Relaxed structures from a DFT study of gaseous InMe(OH); name: hydroxo(methyl)indium

They can include metastable forms and fragments. An ion may have rearranged or come apart. Learned potentials proposed many of the starting structures.

The neutral form of InMe(OH) (1 C, 4 H, 1 In and 1 O atoms, doublet), relaxed in ωB97X-D3(BJ):
7
pbc="F F F"
In -1.117 -0.305 0.259
C 0.952 -0.783 -0.257
H 1.372 -1.462 0.484
H 0.98 -1.252 -1.241
H 1.5 0.16 -0.269
O -1.399 1.68 0.401
H -2.289 1.964 0.623

The cation of InMe(OH) (1 C, 4 H, 1 In and 1 O atoms, charge +1, singlet), relaxed in ωB97X-D3(BJ):
7
pbc="F F F"
In -0.508 0.469 0.154
C 1.071 -0.795 -0.295
H 1.256 -1.428 0.572
H 0.791 -1.393 -1.162
H 1.94 -0.175 -0.517
O -1.811 1.779 0.565
H -2.739 1.544 0.683

The anion of InMe(OH) (1 C, 4 H, 1 In and 1 O atoms, charge -1, singlet), relaxed in ωB97X-D3(BJ):
7
pbc="F F F"
In 0.986 -1.389 -0.251
C -0.322 0.106 0.91
H -1.319 0.166 0.45
H -0.449 -0.158 1.967
H 0.127 1.109 0.859
O 0.766 -0.298 -2.06
H 0.211 0.465 -1.875
